Relaxed structures: amorphous Zn77In13Si10 oxide

A learned potential made each cell by melting and quenching, and DFT then relaxed it at 0 K.

A cell of the glass, with its volume free (In6O55Si5Zn36), relaxed in r2SCAN+rVV10:
102
Lattice="10.9173 0 0 0 10.9173 0 0 0 10.9173" pbc="T T T"
Zn 8.49 4.309 0.08
Zn 9.194 1.451 0.434
Zn 0.441 3.341 0.425
O 4.653 3.574 0.621
O 5.796 10.387 0.581
Zn 1.324 0.47 0.706
In 5.315 8.308 0.694
O 5.106 6.127 0.898
Zn 1.681 5.683 1.022
O 9.335 9.925 1.066
O 7.459 2.087 1.172
O 2.011 7.485 1.171
O 7.317 8.037 1.316
O 10.901 1.68 1.378
Si 4.65 4.772 1.742
O 8.194 4.91 1.802
Zn 6.803 0.406 2.031
O 0.41 4.504 1.988
Si 8.505 8.952 2.033
O 2.297 10.831 2.236
O 3.177 5.071 2.361
Zn 7.554 6.524 2.597
O 4.562 8.596 2.697
Zn 7.292 3.222 2.838
O 9.29 7.754 2.787
O 5.674 4.448 2.941
Zn 4.203 10.513 2.937
Zn 9.719 4.727 3.023
O 5.332 1.063 3.075
In 2.683 7.636 3.091
O 7.795 9.997 3.099
Zn 10.781 2.076 3.326
Zn 1.728 4.452 3.508
O 9.119 2.894 3.713
Si 1.678 10.484 3.714
O 1.156 8.958 3.77
O 1.358 6.299 4.039
Zn 10.663 7.533 4.141
O 0.483 0.518 4.257
O 6.76 6.637 4.392
Zn 5.401 8.025 4.474
O 3.04 10.603 4.622
O 9.547 5.724 4.663
Zn 5.584 1.488 4.838
O 0.921 3.32 4.824
O 6.706 3.025 4.895
Zn 6.038 4.845 4.88
Zn 8.253 9.795 4.967
O 3.583 7.68 5.132
Zn 8.419 2.337 5.501
Zn 8.269 6.918 5.622
O 9.582 8.466 5.624
O 6.365 9.334 5.566
Zn 2.423 6.258 5.7
Zn 10.812 0.116 6.04
O 8.797 0.461 5.963
In 10.566 4.626 6.051
Zn 2.876 9.321 6.065
O 3.311 4.528 6.155
Zn 2.049 2.885 6.385
O 5.589 0.758 6.572
O 0.775 6.337 6.757
O 5.798 5.115 6.87
Si 5.77 10.081 6.885
O 8.939 3.554 6.993
O 1.177 9.685 6.982
O 2.794 1.382 7.234
Si 4.294 4.869 7.431
O 4.354 9.416 7.364
O 8.375 6.519 7.519
In 10.738 8.069 7.468
O 0.791 3.81 7.707
O 10.688 1.021 7.806
Zn 7.576 4.751 7.763
Zn 8.819 0.032 7.879
Zn 4.553 1.763 7.9
O 6.837 9.903 8.106
O 3.606 6.18 8.2
Zn 10.125 2.765 8.396
In 1.594 0.316 8.521
O 4.243 3.648 8.502
Zn 7.623 8.008 8.494
O 9.292 9.056 8.555
In 1.507 5.543 8.672
Zn 4.337 7.987 8.682
O 0.797 7.357 9.283
O 5.408 1.314 9.563
O 6.052 7.538 9.568
O 7.052 4.276 9.67
O 8.596 0.543 9.755
Zn 6.797 10.86 9.875
Zn 3.291 3.131 10.192
O 9.796 3.228 10.218
Zn 5.998 5.736 10.154
Zn 9.844 9.783 10.208
O 0.844 10.164 10.181
O 2.618 1.288 10.281
O 3.719 9.038 10.257
O 1.835 4.423 10.438
Zn 4.14 0.066 10.524
Zn 1.809 8.477 10.501
Zn 6.197 2.685 10.671

A cell of the glass, with its volume free (In6O52Si4Zn35), relaxed in r2SCAN+rVV10:
97
Lattice="10.6657 0 0 0 10.6657 0 0 0 10.6657" pbc="T T T"
Zn 0.483 1.584 0.266
O 4.351 2.341 0.315
Zn 4.106 4.331 0.349
O 9.701 8.787 0.387
O 7.559 6.829 0.477
O 7.236 10.343 0.505
O 10.423 3.355 0.62
O 2.282 4.784 0.603
Zn 2.317 9.833 1.075
O 9.341 0.954 1.258
Zn 6.027 2.096 1.34
O 5.136 8.192 1.537
O 1.73 0.873 1.643
In 9.436 6.326 1.615
O 4.691 5.416 1.876
Zn 6.299 6.465 1.858
O 2.154 8.159 1.864
O 8.403 4.666 2.044
Zn 3.392 1.797 2.067
Zn 9.005 2.822 2.086
In 1.124 4.077 2.173
Zn 5.849 9.829 2.19
In 9.176 9.783 2.292
Zn 3.654 7.122 2.416
O 4.997 0.816 2.555
O 7.102 2.566 2.911
O 0.443 5.846 2.976
O 9.438 7.828 3.025
O 2.817 3.348 3.178
Zn 0.843 8.137 3.215
O 7.382 9.566 3.37
Zn 1.05 1.042 3.542
O 10.552 2.662 3.461
Zn 4.226 4.726 3.608
Zn 7.433 4.416 3.672
O 0.079 10.061 3.669
O 6.694 6.236 3.778
Zn 5.754 1.834 4.085
O 3.915 6.597 4.327
Zn 7.972 7.592 4.282
O 2.69 0.89 4.595
Zn 10.62 6.22 4.823
O 4.905 3.448 4.919
Zn 3.068 2.697 5.094
Zn 9.76 2.944 5.181
O 1.05 7.845 5.162
Zn 7.254 10.083 5.209
Zn 5.595 6.771 5.346
O 8.009 3.881 5.452
O 5.836 0.696 5.637
Zn 0.151 9.564 5.611
Zn 2.764 7.238 5.728
O 8.989 6.7 5.806
O 0.161 4.677 6.043
O 6.676 8.318 5.968
Zn 3.221 10.461 6.001
O 8.977 9.869 6.204
Zn 6.19 4.004 6.272
O 2.072 3.033 6.733
O 9.767 1.946 6.809
Zn 8.865 5.02 6.798
O 3.74 8.71 6.777
O 2.647 5.598 6.863
O 1.429 10.27 6.95
Zn 8.521 8.15 6.968
Si 1.442 4.517 7.065
O 5.841 5.776 7.057
Si 5.681 1.043 7.248
Zn 5.6 8.876 7.505
Zn 8.592 0.572 7.556
In 0.898 1.498 7.63
O 6.226 2.535 7.563
O 4.129 0.828 7.684
O 6.66 10.61 7.951
Zn 4.186 5.768 8.15
In 2.351 8.96 8.418
O 0.884 4.59 8.582
O 8.32 4.617 8.653
O 0.493 8.243 8.734
O 8.606 7.764 8.853
In 6.954 6.171 9.145
Zn 6.712 3.336 9.224
O 5.889 7.996 9.184
O 3.157 7.056 9.278
O 9.21 0.63 9.358
O 1.65 1.345 9.468
O 5.37 4.777 9.548
Zn 3.576 1.153 9.621
Zn 9.952 4.345 9.719
Si 10.011 7.867 9.757
Zn 1.691 5.937 9.912
O 3.346 9.821 10.078
O 10.382 6.35 10.372
Zn 4.373 8.117 10.435
Zn 7.369 8.651 10.367
Si 8.279 0.84 10.636
O 7.411 2.226 10.599

A cell of the glass, with its volume free (In6O55Si5Zn36), relaxed in r2SCAN+rVV10:
102
Lattice="10.7034 0 0 0 10.7034 0 0 0 10.7034" pbc="T T T"
Zn 1.502 9.183 0.024
Zn 2.338 1.129 0.223
O 9.99 4.62 0.248
O 3.697 5.323 0.2
O 6.201 9.441 0.187
O 3.292 10.079 0.16
Zn 10.029 1.023 0.373
In 6.91 0.722 0.638
O 0.915 7.411 0.706
Zn 7.308 5.736 1.019
O 8.696 10.263 0.985
O 0.893 0.024 1.142
O 2.492 2.857 1.103
Zn 2.658 6.654 1.109
O 8.532 7.314 1.218
Zn 4.399 2.38 1.429
Zn 5.296 8.332 1.512
Si 9.604 3.966 1.677
O 10.021 2.404 1.836
O 5.776 6.478 1.899
O 8.027 4.177 2.03
O 3.477 8.095 2.204
Zn 4.418 5.185 2.257
Zn 3.167 10.008 2.261
In 10.299 6.96 2.362
Zn 8.118 8.96 2.461
Zn 1.756 3.803 2.616
O 4.256 0.799 2.731
O 7.056 1.34 2.736
O 10.546 4.793 2.776
O 2.576 5.559 2.83
O 5.018 3.502 2.921
Zn 0.425 10.269 2.937
Zn 8.889 1.334 2.962
O 6.351 9.021 3.109
O 9.84 8.861 3.251
Zn 6.886 3.349 3.389
Zn 5.848 0.044 3.667
Zn 6.119 7.13 3.766
O 1.993 9.565 3.913
O 7.936 6.613 4.012
Zn 4.095 2.199 4.101
O 2.011 2.551 4.076
In 2.709 7.324 4.185
O 10.081 0.789 4.29
O 0.622 6.936 4.278
O 4.587 6.617 4.721
Zn 0.286 5.105 4.813
Zn 10.267 8.339 5.082
O 6.977 3.185 5.314
O 5.18 0.565 5.469
Zn 1.808 10.595 5.47
Si 8.185 6.283 5.566
Si 2.178 2.851 5.677
O 9.284 5.091 5.655
Si 9.518 0.436 5.777
O 7.955 10.598 5.775
O 3.799 3 5.874
O 1.391 4.206 6.096
O 8.849 7.662 6.239
O 5.602 8.814 6.249
Zn 6.76 1.485 6.276
O 10.554 9.929 6.277
O 1.611 1.523 6.447
Zn 8.535 3.554 6.538
O 6.886 5.929 6.513
O 2.512 7.065 6.492
Zn 5.438 3.912 6.61
Si 4.746 10.173 6.61
O 9.414 1.743 6.748
O 3.176 9.872 6.651
In 4.816 6.899 6.778
In 7.476 8.991 7.173
Zn 2.321 5.337 7.435
O 6.26 2.571 7.845
O 4.335 5.097 7.757
Zn 2.5 8.419 7.87
Zn 10.339 8.907 8.124
O 5.271 10.615 8.101
Zn 1.568 0.951 8.308
O 8.755 4.197 8.344
Zn 7.974 6.007 8.543
Zn 9.043 1.185 8.596
O 8.711 9.972 8.599
O 6.973 7.708 8.726
Zn 4.785 1.755 8.826
O 4.116 7.717 8.795
O 1.295 9.625 8.799
O 1.293 4.877 9.044
O 9.677 7.355 9.093
O 2.939 2.056 9.2
Zn 10.411 3.632 9.182
O 0.125 1.72 9.389
Zn 7.162 3.371 9.498
Zn 4.926 5.943 9.546
Zn 4.696 9.376 9.629
O 6.699 5.205 9.952
Zn 0.177 6.193 9.992
Zn 2.649 3.871 10.084
O 8.231 1.884 10.19
In 8.189 8.596 10.237
O 5.506 2.059 10.642

A cell of the glass, with its volume free (In6O55Si5Zn36), relaxed in r2SCAN+rVV10:
102
Lattice="10.7812 0 0 0 10.7812 0 0 0 10.7812" pbc="T T T"
O 8.367 7.558 0.078
Zn 4.084 9.687 0.145
O 2.572 5.103 0.282
O 6.084 9.836 0.279
Zn 1.941 6.95 0.772
O 3.769 7.731 0.817
Zn 1.947 0.615 1.023
O 6.917 1.622 1.008
O 4.247 3.229 1.046
In 0.082 4.149 0.975
O 3.728 0.213 1.546
Zn 9.754 0.451 1.477
Si 3.072 4.22 1.562
Zn 5.054 1.676 1.729
O 8.419 4.597 1.659
O 9.978 2.412 1.811
Zn 8.539 8.107 1.926
Zn 6.828 10.582 1.915
O 0.695 6.004 1.992
Zn 8.052 2.724 2.135
O 1.83 3.342 2.168
In 4.997 6.884 2.244
O 0.733 0.254 2.379
O 8.587 9.992 2.471
O 3.647 5.305 2.655
O 6.925 7.186 2.912
Zn 0.647 2.095 3.138
Zn 8.268 5.728 3.198
O 5.652 0.547 3.299
Zn 4.025 10.302 3.32
Si 0.393 6.754 3.427
O 9.611 7.238 3.351
O 1.43 8.018 3.535
O 4.605 8.427 3.664
Zn 0.852 9.888 3.895
O 8.014 1.691 4.005
O 5.684 3.896 4.127
Zn 8.559 10.508 4.411
Zn 6.025 2.038 4.464
Zn 3.923 4.611 4.469
Zn 6.285 8.325 4.631
O 2.636 10.287 4.667
O 0.563 5.822 4.762
O 0.133 1.84 4.931
O 8.508 4.781 4.882
In 3.035 8.208 5.113
Zn 6.639 4.999 5.338
O 10.268 9.957 5.289
In 9.054 2.786 5.397
O 3.685 6.284 5.528
O 7.315 9.671 5.73
O 2.869 3.842 5.886
O 6.493 6.837 5.925
O 4.967 1.497 6.04
Zn 1.312 2.868 6.077
Zn 9.835 5.664 6.059
Zn 3.439 0.323 6.247
Zn 1.919 5.685 6.292
Zn 0.248 0.48 6.587
O 10.395 3.824 6.62
Zn 10.603 8.531 6.57
O 4.376 9.232 6.593
O 1.637 7.926 6.667
Zn 6.546 0.469 6.769
O 7.561 2.273 6.867
Zn 4.25 3.014 7.041
Zn 4.984 6.241 7.039
Zn 7.691 8.009 6.96
O 1.948 1.24 7.157
O 5.879 4.304 7.161
O 9.42 7.143 7.299
Si 7 3.378 7.951
O 1.034 5.48 8.048
Si 5.005 9.277 8.09
O 10.53 9.824 8.132
O 9.92 1.516 8.165
O 5.452 0.023 8.376
Zn 2.41 7.558 8.38
O 6.279 8.227 8.353
O 3.76 6.117 8.494
O 8.155 4.353 8.563
In 10.216 3.641 8.661
O 3.594 3.148 8.853
Si 9.593 0.139 8.963
Zn 10.52 6.702 8.99
O 8.026 10.529 8.984
Zn 2.199 1.773 9.071
Zn 2.381 4.637 9.144
O 6.307 2.628 9.204
O 3.891 8.757 9.164
Zn 0.99 9.625 9.744
Zn 6.546 0.813 9.939
O 1.13 7.744 9.934
Zn 7.365 8.873 9.941
O 2.352 0.119 10.035
O 0.925 3.074 9.985
Zn 4.656 6.91 9.992
Zn 5.008 3.796 10.098
O 9.975 5.229 10.177
O 10.201 10.756 10.468
In 7.915 5.504 10.595
O 5.832 5.543 10.701

A cell of the glass, with its volume free (In6O52Si4Zn35), relaxed in r2SCAN+rVV10:
97
Lattice="10.6082 0 0 0 10.6082 0 0 0 10.6082" pbc="T T T"
O 6.275 4.427 0.122
Zn 1.368 10.154 0.261
Zn 0.909 6.939 0.66
Zn 2.975 3.452 0.942
Zn 4.778 0.672 0.964
Zn 7.274 2.894 1.032
O 3.497 5.356 1.003
O 3.013 10.446 1.167
Zn 9.215 10.009 1.318
O 8.897 4.197 1.379
O 8.355 1.236 1.46
In 5.543 5.714 1.548
Zn 6.169 8.923 1.718
Zn 10.177 1.97 1.781
O 1.325 3.019 1.854
O 10.017 6.537 1.932
O 0.346 0.004 1.988
O 4.143 2.336 1.978
O 1.985 7.398 2.237
Zn 2.378 1.346 2.286
Si 8.868 5.474 2.346
O 4.924 7.617 2.413
Zn 3.254 8.881 2.387
O 7.46 6.268 2.529
O 7.877 9.314 2.583
Zn 2.967 5.731 2.845
O 5.257 10.504 2.829
In 7.159 0.733 3.077
O 6.949 2.904 3.065
Zn 5.07 3.199 3.466
O 4.783 5.12 3.452
Zn 0.603 7.018 3.46
O 10.104 2.149 3.848
Zn 0.986 3.423 3.764
Zn 8.003 7.876 3.758
O 9.233 4.918 3.924
Zn 0.692 0.345 4.096
O 1.538 5.276 4.083
O 2.524 9.615 4.079
Zn 3.973 0.49 4.288
O 2.196 1.744 4.27
Zn 8.444 3.012 4.277
Zn 5.302 6.825 4.298
O 9.75 7.298 4.761
O 7.189 0.541 5.092
O 4.831 2.229 5.127
O 6.66 7.949 5.158
Si 9.358 5.777 5.347
Zn 3.072 8.53 5.564
O 10.267 10.268 5.585
O 3.961 6.767 5.708
Zn 3.065 2.671 5.764
Zn 6.173 9.722 5.783
Zn 1.943 5.787 5.936
O 7.965 5.766 6.117
O 4.314 10.066 6.075
O 8.137 2.737 6.198
Zn 0.014 8.572 6.22
O 10.501 5.211 6.369
In 8.714 0.647 6.459
Zn 6.167 2.464 6.508
O 1.64 7.688 6.665
O 2.829 4.298 6.848
In 7.583 7.58 7.13
O 2.885 1.335 7.3
Zn 9.296 3.716 7.334
In 4.559 5.587 7.333
O 7.38 9.648 7.424
Si 4.052 0.246 7.535
O 9.611 7.791 7.745
O 5.788 3.959 7.835
O 5.451 1.027 7.933
O 0.223 2.535 7.859
Zn 2.085 2.901 8.199
Zn 10.369 6.117 8.308
O 6.165 6.772 8.386
O 8.712 1.212 8.512
Zn 2.24 8.239 8.469
O 3.67 9.61 8.519
O 3.554 6.778 8.817
O 8.918 4.846 8.86
Si 10.241 1.536 9.036
Zn 7.028 5.054 9.051
O 0.477 0.163 9.188
Zn 9.987 9.052 9.191
Zn 4.934 8.131 9.313
In 7.043 0.022 9.397
Zn 5.138 2.858 9.379
O 3.258 3.412 9.607
Zn 2.77 5.362 9.812
O 0.816 5.53 9.84
O 1.067 8.375 10.008
O 8.515 9.397 10.273
O 10.283 2.364 10.402
Zn 10.051 4.254 10.415
O 6.116 1.621 10.496
O 5.67 9.378 10.527

A cell of the glass, with its volume free (In6O55Si5Zn36), relaxed in r2SCAN+rVV10:
102
Lattice="11.0293 0 0 0 11.0293 0 0 0 11.0293" pbc="T T T"
O 3.872 1.521 0.142
Zn 4.665 3.39 0.198
Zn 8.276 10.229 0.231
O 1.345 2.527 0.419
Zn 10.451 3.049 0.407
O 6.623 3.711 0.416
O 7.144 0.732 0.482
O 0.504 7.634 0.503
O 8.86 5.918 0.613
O 10.34 10.523 0.635
Zn 8.022 7.535 0.76
O 1.915 0.09 1.148
O 0.174 4.705 1.214
O 7.424 9.074 1.579
O 4.78 10.209 1.738
O 3.747 4.171 1.758
Zn 4.082 6.061 1.841
Si 0.446 10.673 1.767
O 9.214 2.579 1.882
Zn 1.808 3.854 1.886
Zn 7.617 3.925 2.009
O 5.873 6.678 2.042
Si 1.188 7.684 1.993
O 2.749 7.364 2.078
Zn 5.465 8.578 2.219
Zn 7.751 1.33 2.251
Zn 9.904 5.545 2.401
O 0.816 9.232 2.492
Zn 3.439 10.906 2.796
O 0.051 0.554 3.028
O 0.339 6.726 3.019
Zn 10.577 2.461 3.317
O 6.549 2.742 3.325
Zn 4.59 3.227 3.27
O 8.356 5.003 3.437
Zn 7.82 9.431 3.488
O 1.204 3.379 3.645
O 7.677 0.242 3.822
O 4.102 1.422 3.839
In 7.066 6.681 3.796
O 8.816 7.844 3.9
O 6.077 8.568 4.149
Zn 0.801 10.33 4.392
Zn 5.999 1.073 4.458
O 2.678 10.147 4.454
Zn 0.796 6.127 4.719
Zn 7.763 3.598 4.81
O 4.087 4.487 4.75
O 9.36 2.415 4.911
Zn 8.984 0.527 5.275
Zn 2.23 3.741 5.285
Zn 9.892 8.22 5.391
O 6.442 5.736 5.506
O 10.355 10.164 5.514
In 3.357 0.711 5.757
O 0.84 7.742 5.826
Si 5.235 4.679 5.889
Zn 5.556 9.017 5.899
Zn 10.4 3.593 6.026
Zn 2.412 8.788 6.018
O 5.344 0.11 6.069
O 6.112 3.28 6.072
O 0.774 4.87 6.055
O 2.638 2.419 6.596
O 8.775 4.541 6.877
O 8.092 10.951 6.876
O 3.98 8.739 6.987
O 1.885 10.785 7.02
Zn 7.792 6.338 7.084
O 9.355 7.638 7.181
O 4.595 5.264 7.257
Zn 0.079 10.077 7.312
O 6.656 8.035 7.363
Zn 7.285 3.527 7.644
Zn 0.252 6.979 7.624
Zn 6.35 0.47 7.66
O 10.643 2.39 7.679
Zn 1.425 1.72 7.896
Zn 9.177 1.188 8.101
In 8.221 9.22 8.164
Zn 10.082 4.134 8.488
O 7.338 1.885 8.564
O 0.957 8.679 8.554
O 6.794 5.183 8.702
Zn 2.493 9.999 8.74
Si 5.088 5.215 8.829
In 5.046 8.37 8.755
O 9.921 10.538 8.781
O 10.981 5.702 8.97
O 6.38 10.164 9.183
O 4.535 3.857 9.434
O 1.815 0.74 9.56
O 4.758 6.557 9.658
O 3.835 9.565 9.961
O 9.147 3.422 10.059
O 8.713 8.589 10.193
In 10.774 9.078 10.155
Zn 7.554 2.269 10.432
Zn 7.785 4.944 10.372
Zn 10.873 5.917 10.8
In 5.203 10.863 10.876
Si 2.257 1.27 11.018
